Relaxed crystal structures

CsZn4P3 (P4/mmm), relaxed in PBE:
{"group": "P4/mmm", "cell": {"a": 4.098, "c": 10.489}, "sites": [["Cs", "1a", 0, 0, 0], ["Zn", "4i", 0, 0.5, 0.349], ["P", "1b", 0, 0, 0.5], ["P", "2h", 0.5, 0.5, 0.2264]]}

BaZn2P2 (Pnma), relaxed in PBE:
{"group": "Pnma", "cell": {"a": 9.809, "b": 4.137, "c": 10.607}, "sites": [["Ba", "4c", 0.2478, 0.25, 0.3273], ["Zn", "4c", 0.0478, 0.25, 0.617], ["Zn", "4c", 0.0992, 0.25, 0.0517], ["P", "4c", 0.4799, 0.25, 0.6589], ["P", "4c", 0.3505, 0.25, 0.0405]]}

LaZn3P3 (P63/mmc), relaxed in PBE:
{"group": "P6_3/mmc", "cell": {"a": 4.075, "c": 20.226}, "sites": [["La", "2a", 0, 0, 0], ["Zn", "4f", "2/3", "1/3", 0.1304], ["Zn", "2c", "1/3", "2/3", 0.25], ["P", "4f", "1/3", "2/3", 0.0889], ["P", "2d", "1/3", "2/3", 0.75]]}

Cs2Zn3SnP4 (P42/mcm), relaxed in PBE:
{"group": "P4_2/mcm", "cell": {"a": 5.876, "c": 15.172}, "sites": [["Cs", "4j", 0.2491, 0.2491, 0.5], ["Sn", "2b", 0, 0, 0.25], ["Zn", "2d", 0.5, 0.5, 0.25], ["Zn", "4e", 0, 0.5, 0.25], ["P", "8o", 0.2537, 0.2537, 0.1535]]}

BaZn2P2 (I4/mmm), relaxed in PBE:
{"group": "I4/mmm", "cell": {"a": 4.029, "c": 13.257}, "sites": [["Ba", "2a", 0, 0, 0], ["Zn", "4d", 0, 0.5, 0.25], ["P", "4e", 0, 0, 0.3604]]}
